Relaxed point defects in Ba2CaO3 (P-3m1)

Each is one defect in a periodic cell, named by the atoms that it adds and removes. Nearby atoms may have rearranged, and its site needn't be the most stable one. Unless it was free, the lattice is the bulk crystal's, which may come from another functional.

One O vacancy (Ba18Ca9O26, charge +2), relaxed in r2SCAN:
53
Lattice="-11.1831 0 0 -5.5916 -9.6849 0 -5.5916 3.2283 9.2813" pbc="T T T"
Ca -13.283 -9.546 0.074
Ca -9.079 -9.55 0.072
Ca -5.591 -3.506 0.072
O -11.182 -8.686 1.222
O -7.395 -2.119 1.236
O -3.771 -2.122 1.236
O -14.935 -8.593 1.302
O -7.426 -8.597 1.299
O -13.073 -5.396 1.289
O -9.295 -5.401 1.286
O -5.588 -5.411 1.302
O -11.182 -2.124 1.29
Ba -11.178 -4.308 2.9
Ba -5.585 -1.078 2.894
Ba -16.776 -7.534 2.971
Ba -13.029 -7.514 2.976
Ba -9.329 -7.518 2.977
Ba -14.889 -4.306 2.984
Ba -7.475 -4.306 2.977
Ba -13.035 -1.096 2.981
Ba -9.325 -1.1 2.975
O -11.18 -6.475 4.604
O -13.056 -3.22 4.606
O -9.301 -3.217 4.608
O -18.62 -6.468 4.669
O -14.927 -6.474 4.668
O -16.777 -3.307 4.708
O -14.842 0.039 4.707
O -11.175 0.026 4.674
O -7.517 0.036 4.704
Ba -16.769 -5.314 6.219
Ba -13.098 1.043 6.217
Ba -9.257 1.043 6.222
Ba -13.021 -5.364 6.271
Ba -9.345 -5.364 6.272
Ba -14.897 -2.159 6.332
Ba -11.182 -2.178 6.274
Ba -7.462 -2.155 6.339
Ba -5.591 1.088 6.338
O -18.647 -4.367 7.982
O -14.901 -4.361 7.987
O -11.181 -4.304 7.991
O -16.767 -1.076 7.965
O -9.375 -1.051 7.988
O -12.991 -1.048 7.99
O -14.859 2.19 7.986
O -7.496 2.192 7.987
Ca -11.179 -6.44 9.275
Ca -16.775 -3.262 9.272
Ca -13.031 -3.238 9.277
Ca -9.329 -3.239 9.273
Ca -14.882 0.024 9.271
Ca -7.482 0.018 9.258

One O vacancy (Ba18Ca9O26, charge +1, atomic moments summing to 0.3 μB), relaxed in r2SCAN:
53
Lattice="-11.1831 0 0 -5.5916 -9.6849 0 -5.5916 3.2283 9.2813" pbc="T T T"
Ca -5.591 -3.233 0.025
O -14.913 -8.616 1.286
O -11.182 -8.618 1.278
O -7.452 -8.615 1.287
O -13.054 -5.383 1.281
O -9.308 -5.381 1.281
O -5.592 -5.392 1.323
O -11.18 -2.154 1.29
O -7.451 -2.157 1.322
O -3.727 -2.155 1.323
Ba -16.773 -7.49 2.881
Ba -13.088 -1.107 2.871
Ba -9.271 -1.108 2.87
Ba -13.045 -7.54 2.989
Ba -9.319 -7.538 2.99
Ba -14.902 -4.315 2.976
Ba -11.181 -4.313 2.985
Ba -7.462 -4.314 2.978
Ba -5.591 -1.067 2.975
O -18.613 -6.5 4.633
O -14.933 -6.499 4.635
O -11.183 -6.461 4.644
O -13.02 -3.192 4.636
O -9.344 -3.192 4.636
O -5.589 -3.23 4.626
O -14.859 -0.003 4.635
O -7.503 -0.006 4.636
Ba -16.774 -5.38 6.282
Ba -13.055 -5.376 6.297
Ba -9.307 -5.377 6.294
Ba -14.909 -2.154 6.282
Ba -7.454 -2.157 6.28
Ba -5.589 1.063 6.293
Ba -11.182 -2.201 6.395
Ba -13.09 1.102 6.398
Ba -9.278 1.101 6.398
O -11.179 -4.302 7.946
O -14.911 2.149 7.947
O -7.454 2.146 7.946
O -18.642 -4.311 7.991
O -14.905 -4.31 7.989
O -16.774 -1.073 7.991
O -13.045 -1.074 7.982
O -9.317 -1.076 7.981
O -11.182 2.148 7.982
Ca -11.18 -6.461 9.241
Ca -18.609 -6.409 9.278
Ca -14.934 -6.41 9.276
Ca -20.45 -3.231 9.273
Ca -16.773 -3.23 9.278
Ca -13.097 -3.232 9.272
Ca -18.611 -0.054 9.277
Ca -14.939 -0.055 9.276

One O vacancy (Ba18Ca9O26), relaxed in r2SCAN:
53
Lattice="-11.1831 0 0 -5.5916 -9.6849 0 -5.5916 3.2283 9.2813" pbc="T T T"
Ca -13.176 -9.595 0.021
Ca -9.179 -9.599 0.027
Ca -5.595 -3.402 0.042
O -14.904 -8.618 1.286
O -11.184 -8.624 1.275
O -7.455 -8.613 1.291
O -13.055 -5.388 1.305
O -9.311 -5.389 1.303
O -5.588 -5.393 1.293
O -7.465 -2.183 1.311
O -3.71 -2.18 1.309
O -11.178 -2.128 1.303
Ba -16.767 -7.531 2.923
Ba -11.18 -4.291 2.94
Ba -5.584 -1.075 2.91
Ba -13.027 -7.522 2.981
Ba -9.336 -7.523 2.981
Ba -14.894 -4.311 2.982
Ba -7.47 -4.315 2.98
Ba -13.049 -1.097 2.972
Ba -9.312 -1.096 2.974
O -18.614 -6.488 4.642
O -14.929 -6.485 4.645
O -11.182 -6.433 4.617
O -16.779 -3.232 4.645
O -13.064 -3.225 4.642
O -9.296 -3.232 4.641
O -11.181 -0.027 4.607
O -14.919 0.045 4.692
O -7.438 0.042 4.689
Ba -16.769 -5.316 6.242
Ba -13.009 1.034 6.205
Ba -9.348 1.03 6.2
Ba -13.046 -5.403 6.303
Ba -9.309 -5.409 6.304
Ba -11.176 -2.215 6.291
Ba -14.911 -2.135 6.31
Ba -7.453 -2.132 6.312
Ba -5.59 1.089 6.319
O -18.646 -4.279 7.994
O -14.898 -4.28 7.996
O -11.18 -4.306 7.984
O -16.772 -1.067 7.983
O -13.011 -1.075 7.978
O -9.353 -1.071 7.981
O -14.907 2.168 7.998
O -7.458 2.173 7.997
Ca -20.488 -3.23 9.27
Ca -16.773 -3.22 9.279
Ca -13.057 -3.231 9.271
Ca -14.887 0.028 9.264
Ca -7.474 0.027 9.263
Ca -16.771 3.218 9.276

One O vacancy (Ba18Ca9O26, charge +2), relaxed in HSE06:
53
Lattice="-11.1831 0 0 -5.5916 -9.6849 0 -5.5916 3.2283 9.2813" pbc="T T T"
Ca -13.289 -9.541 0.083
Ca -9.071 -9.543 0.083
Ca -5.59 -3.515 0.082
O -11.181 -8.68 1.238
O -7.399 -2.122 1.249
O -3.775 -2.121 1.25
O -14.931 -8.596 1.314
O -7.43 -8.597 1.313
O -13.069 -5.399 1.304
O -9.295 -5.398 1.304
O -5.59 -5.407 1.314
O -11.178 -2.125 1.304
Ba -11.181 -4.305 2.918
Ba -5.587 -1.076 2.886
Ba -16.772 -7.535 2.972
Ba -13.031 -7.512 2.986
Ba -9.329 -7.512 2.985
Ba -14.882 -4.307 2.984
Ba -7.479 -4.307 2.985
Ba -13.03 -1.103 2.984
Ba -9.329 -1.102 2.984
O -11.181 -6.481 4.608
O -13.066 -3.217 4.612
O -9.295 -3.217 4.611
O -18.614 -6.471 4.671
O -14.932 -6.471 4.671
O -16.772 -3.302 4.696
O -14.844 0.036 4.697
O -11.179 0.029 4.675
O -7.512 0.033 4.696
Ba -16.772 -5.3 6.201
Ba -13.111 1.038 6.2
Ba -9.246 1.036 6.197
Ba -13.022 -5.367 6.274
Ba -9.34 -5.366 6.275
Ba -14.901 -2.154 6.331
Ba -11.18 -2.177 6.274
Ba -7.46 -2.155 6.33
Ba -5.589 1.085 6.331
O -16.772 -1.074 7.945
O -18.641 -4.367 7.968
O -14.906 -4.368 7.969
O -11.182 -4.302 7.987
O -12.986 -1.043 7.971
O -9.373 -1.044 7.972
O -14.853 2.188 7.971
O -7.508 2.186 7.971
Ca -11.18 -6.442 9.276
Ca -16.771 -3.263 9.266
Ca -13.033 -3.237 9.278
Ca -9.328 -3.237 9.278
Ca -14.879 0.019 9.265
Ca -7.484 0.017 9.267

One O vacancy (Ba18Ca9O26, charge +1, atomic moments summing to 0.2 μB), relaxed in HSE06:
53
Lattice="-11.1831 0 0 -5.5916 -9.6849 0 -5.5916 3.2283 9.2813" pbc="T T T"
Ca -13.222 -9.582 0.045
Ca -9.137 -9.583 0.047
Ca -5.59 -3.44 0.043
O -14.913 -8.605 1.308
O -11.182 -8.611 1.299
O -7.448 -8.605 1.309
O -13.052 -5.392 1.309
O -9.31 -5.391 1.31
O -5.59 -5.387 1.311
O -7.459 -2.156 1.306
O -3.719 -2.153 1.306
O -11.177 -2.142 1.309
Ba -11.182 -4.304 2.937
Ba -5.589 -1.079 2.894
Ba -16.77 -7.536 2.963
Ba -13.035 -7.522 2.98
Ba -9.328 -7.523 2.98
Ba -14.888 -4.306 2.974
Ba -7.471 -4.305 2.978
Ba -13.033 -1.096 2.971
Ba -9.324 -1.093 2.975
O -11.182 -6.463 4.622
O -13.056 -3.22 4.627
O -9.307 -3.221 4.626
O -18.618 -6.468 4.658
O -14.926 -6.465 4.659
O -16.771 -3.256 4.659
O -14.889 0.008 4.663
O -11.181 0.02 4.663
O -7.468 0.008 4.664
Ba -16.773 -5.316 6.231
Ba -13.1 1.047 6.223
Ba -9.261 1.045 6.219
Ba -13.029 -5.372 6.283
Ba -9.33 -5.373 6.282
Ba -14.909 -2.152 6.317
Ba -11.179 -2.171 6.284
Ba -7.452 -2.155 6.312
Ba -5.587 1.078 6.309
O -16.774 -1.071 7.949
O -18.651 -4.332 7.974
O -14.894 -4.332 7.973
O -11.18 -4.303 7.973
O -13.012 -1.071 7.974
O -9.347 -1.071 7.975
O -14.89 2.18 7.976
O -7.47 2.179 7.975
Ca -11.181 -6.456 9.274
Ca -16.77 -3.245 9.271
Ca -13.045 -3.229 9.269
Ca -9.316 -3.228 9.271
Ca -14.891 0.009 9.271
Ca -7.471 0.01 9.277

One O vacancy (Ba18Ca9O26, atomic moments summing to 0.6 μB), relaxed in HSE06:
53
Lattice="-11.1831 0 0 -5.5916 -9.6849 0 -5.5916 3.2283 9.2813" pbc="T T T"
Ca -9.141 -9.578 0.049
Ca -5.592 -3.439 0.045
Ca -13.216 -9.575 0.05
O -14.914 -8.615 1.296
O -11.182 -8.628 1.279
O -7.447 -8.615 1.297
O -13.05 -5.405 1.304
O -9.312 -5.407 1.304
O -5.59 -5.395 1.297
O -11.179 -2.153 1.292
O -7.456 -2.176 1.289
O -3.719 -2.171 1.289
Ba -11.18 -4.3 2.946
Ba -5.589 -1.072 2.909
Ba -16.771 -7.537 2.981
Ba -13.034 -7.522 2.99
Ba -9.328 -7.522 2.991
Ba -14.889 -4.302 2.98
Ba -7.474 -4.302 2.982
Ba -13.034 -1.091 2.991
Ba -9.324 -1.091 2.989
O -11.182 -6.462 4.627
O -13.051 -3.228 4.626
O -9.311 -3.226 4.627
O -14.888 -0.002 4.648
O -11.178 0.013 4.646
O -7.471 -0.002 4.65
O -18.623 -6.468 4.654
O -14.919 -6.467 4.656
O -16.773 -3.268 4.656
Ba -16.772 -5.322 6.231
Ba -13.099 1.059 6.231
Ba -9.262 1.059 6.232
Ba -13.029 -5.369 6.283
Ba -9.33 -5.371 6.281
Ba -14.906 -2.15 6.306
Ba -11.182 -2.153 6.274
Ba -7.453 -2.153 6.306
Ba -5.587 1.075 6.3
O -18.654 -4.321 7.986
O -14.892 -4.32 7.985
O -11.179 -4.285 7.975
O -16.772 -1.063 7.956
O -13.019 -1.066 7.981
O -9.342 -1.066 7.981
O -14.898 2.191 7.988
O -7.462 2.191 7.987
Ca -16.771 -3.238 9.273
Ca -13.048 -3.229 9.267
Ca -9.313 -3.227 9.27
Ca -14.894 0.016 9.275
Ca -7.469 0.014 9.275
Ca -5.589 3.225 9.274
